Relaxed surfaces of MgHfTa2N4 (Pmma)

Miller indices refer to the conventional cell with roughly a = 10.5 Å, b = 3.0 Å, c = 5.2 Å. A slab's termination, or an adsorbate's site, needn't be the most stable one. Unless it was free, the lattice is the bulk crystal's, which may come from another functional.

A (001) slab (4 Hf, 4 Mg, 16 N and 8 Ta atoms), relaxed in r2SCAN with the first 16 atoms held:
32
Lattice="3.0502 0 0 0 10.5744 0 0 0 26.3902" pbc="T T F"
N 0 1.288 10.972
N 0 3.999 10.972
Ta 0 7.931 10.98
Hf 1.525 0 11.866
Hf 1.525 5.287 11.866
Ta 0 2.644 12.751
N 0 6.575 12.759
N 0 9.287 12.759
N 1.525 1.295 13.62
N 1.525 3.992 13.62
Ta 1.525 7.931 13.64
Mg 0 0 14.491
Mg 0 5.287 14.491
Ta 1.525 2.644 15.342
N 1.525 6.582 15.361
N 1.525 9.279 15.361
Ta 0 2.644 7.735
N 1.525 1.319 8.328
N 1.525 3.968 8.328
Mg 0 5.327 9.184
Mg 0 10.535 9.184
Ta 1.525 2.644 10.154
N 1.525 6.574 10.166
N 1.525 9.287 10.166
N 0 1.278 16.238
N 0 4.01 16.238
Ta 0 7.931 16.211
Hf 1.525 5.334 17.036
Hf 1.525 10.527 17.036
N 0 6.554 18.021
N 0 9.307 18.021
Ta 1.525 7.931 18.699

A (011) slab (8 Hf, 8 Mg, 32 N and 16 Ta atoms), relaxed in r2SCAN:
64
Lattice="6.0723 0 0 0 10.5744 0 0 0 26.439" pbc="T T F"
Ta 1.498 2.644 7.706
Ta 4.545 2.644 7.758
N 3.048 1.287 8.387
N 6.046 1.287 8.39
N 3.048 4 8.387
N 6.046 4.001 8.39
Hf 1.54 0.06 9.29
Hf 1.54 5.227 9.29
Mg 4.527 5.304 9.259
Mg 4.527 10.558 9.259
N 3.004 6.568 10.128
N 6.056 6.555 10.125
N 3.004 9.293 10.128
N 6.056 9.307 10.125
Ta 3.055 2.644 10.22
Ta 6.024 2.644 10.206
Ta 4.507 7.931 10.94
N 1.512 1.28 11.027
N 1.512 4.007 11.027
Ta 1.508 7.931 10.96
N 4.519 1.299 11.068
N 4.519 3.988 11.068
Mg 3.007 5.295 11.902
Hf 6.029 5.297 11.894
Mg 3.007 10.566 11.902
Hf 6.029 10.565 11.894
N 1.492 6.593 12.746
N 4.501 6.587 12.737
N 1.492 9.268 12.746
N 4.501 9.275 12.737
Ta 1.507 2.644 12.847
Ta 4.513 2.644 12.833
Ta 2.977 7.931 13.592
Ta 6.043 7.931 13.606
N 2.992 1.306 13.693
N 6.056 1.3 13.702
N 2.992 3.981 13.693
N 6.056 3.987 13.702
Mg 1.477 0.008 14.537
Hf 4.527 0.01 14.545
Mg 1.477 5.279 14.537
Hf 4.527 5.278 14.545
N 2.972 6.567 15.412
N 6.037 6.586 15.371
N 2.972 9.295 15.412
N 6.037 9.276 15.371
Ta 2.976 2.644 15.479
Ta 6.049 2.644 15.499
Ta 1.429 7.931 16.219
Ta 4.533 7.931 16.233
N 1.48 1.281 16.311
N 4.5 1.268 16.314
N 1.48 4.006 16.311
N 4.5 4.02 16.314
Hf 2.944 5.347 17.149
Hf 2.944 10.515 17.149
Mg 6.03 0.016 17.18
Mg 6.03 5.271 17.18
N 4.51 6.574 18.049
N 4.51 9.288 18.049
N 1.436 6.575 18.052
N 1.436 9.287 18.052
Ta 2.986 7.931 18.733
Ta 6.012 7.931 18.681

A (101) slab (6 Hf, 6 Mg, 24 N and 12 Ta atoms), relaxed in r2SCAN with the first 18 atoms held:
48
Lattice="3.0502 0 0 0 11.8062 0 0 0 28.5433" pbc="T T F"
N 0 2.747 11.638
Ta 1.525 7.417 12.203
N 0 9.023 12.388
Mg 0 4.67 12.616
Hf 1.525 10.573 12.616
N 0 0.318 12.844
Ta 1.525 1.924 13.029
N 0 6.594 13.594
N 1.525 3.897 13.972
Ta 0 8.599 14.584
N 1.525 10.194 14.764
Hf 1.525 5.838 14.967
Mg 0 11.741 14.967
N 1.525 1.482 15.171
Ta 0 3.076 15.35
N 1.525 7.778 15.963
N 0 5.082 16.34
Ta 1.525 9.752 16.906
N 0 6.664 7.62
Mg 0 2.098 7.676
Ta 1.525 5.117 7.652
Hf 1.525 8.209 7.979
N 0 9.76 8.073
Ta 1.525 11.344 8.424
N 0 4.278 8.92
N 1.525 1.531 9.237
Ta 0 6.264 9.898
N 1.525 7.87 10.023
Hf 1.525 3.443 10.223
Mg 0 9.403 10.274
N 1.525 10.941 10.452
Ta 0 0.748 10.646
N 1.525 5.448 11.252
N 0 11.341 17.111
Hf 1.525 1.075 17.385
Mg 0 7.065 17.358
N 0 2.648 17.531
Ta 1.525 4.224 17.674
N 0 8.968 18.343
N 1.525 6.206 18.63
Ta 0 10.907 19.406
N 1.525 0.783 19.462
Mg 0 2.277 19.805
Ta 0 5.358 19.89
Hf 1.525 8.133 19.939
N 1.525 3.931 19.967
N 1.525 10.138 20.466
N 0 7.065 20.854

A (201) slab (12 Hf, 12 Mg, 48 N and 24 Ta atoms), relaxed in r2SCAN:
96
Lattice="6.1004 0 0 0 14.9029 0 0 0 26.1769" pbc="T T F"
Mg 0 7.03 7.371
Mg 0 14.726 7.599
N 1.451 5.563 7.752
N 4.65 5.563 7.752
N 0 2.209 7.93
N 3.05 2.461 7.975
Ta 3.05 4.422 8.246
Ta 0 4.25 8.301
Ta 1.494 12.442 8.906
Ta 4.606 12.442 8.906
N 3.05 10.846 8.98
N 0 10.864 9.053
N 1.506 14.556 9.086
N 4.595 14.556 9.086
Hf 1.562 1.785 9.269
Hf 4.538 1.785 9.269
Hf 1.529 9.306 9.325
Hf 4.572 9.306 9.325
N 0 7.72 9.576
N 3.05 7.759 9.582
N 1.513 3.976 9.791
N 4.587 3.976 9.791
Ta 1.533 6.179 9.969
Ta 4.567 6.179 9.969
Ta 3.05 14.272 10.608
Ta 0 14.265 10.655
N 0 1.53 10.938
N 3.05 1.538 10.941
N 1.523 12.67 10.938
N 4.577 12.67 10.938
Mg 0 11.126 11.228
Mg 3.05 11.13 11.21
Mg 0 3.637 11.269
Mg 3.05 3.651 11.254
N 1.524 9.609 11.426
N 4.577 9.609 11.426
N 3.05 5.847 11.546
N 0 5.835 11.55
Ta 0 8.044 11.798
Ta 3.05 8.053 11.802
Ta 1.525 1.222 12.519
Ta 4.575 1.222 12.519
N 1.531 3.382 12.806
N 4.569 3.382 12.806
N 3.05 14.555 12.842
N 0 14.559 12.861
Hf 1.525 5.55 13.088
Hf 4.575 5.55 13.088
Hf 1.525 13.001 13.088
Hf 4.575 13.001 13.088
N 0 11.447 13.335
N 3.05 11.444 13.316
N 1.519 7.718 13.371
N 4.581 7.718 13.371
Ta 1.525 9.877 13.657
Ta 4.575 9.877 13.657
Ta 0 3.047 14.374
Ta 3.05 3.055 14.379
N 0 5.253 14.631
N 3.05 5.265 14.627
N 1.526 1.491 14.751
N 4.574 1.491 14.751
Mg 0 7.448 14.923
Mg 3.05 7.463 14.908
Mg 3.05 14.877 14.949
Mg 0 14.873 14.967
N 0 9.562 15.236
N 3.05 9.57 15.238
N 1.527 13.333 15.239
N 4.574 13.333 15.239
Ta 3.05 11.737 15.522
Ta 0 11.731 15.569
Ta 1.517 4.921 16.208
Ta 4.583 4.921 16.208
N 1.537 7.123 16.386
N 4.564 7.123 16.386
N 0 3.341 16.594
N 3.05 3.38 16.601
Hf 1.522 1.793 16.852
Hf 4.579 1.793 16.852
Hf 1.488 9.314 16.908
Hf 4.612 9.314 16.908
N 3.05 0.235 17.124
N 1.545 11.446 17.091
N 4.556 11.446 17.091
N 0 0.253 17.197
Ta 1.556 13.561 17.27
Ta 4.544 13.561 17.27
Ta 0 6.678 17.931
Ta 3.05 6.85 17.876
N 0 8.639 18.202
N 3.05 8.89 18.247
N 1.599 5.537 18.425
N 4.501 5.537 18.425
Mg 3.05 11.276 18.578
Mg 3.05 4.07 18.805
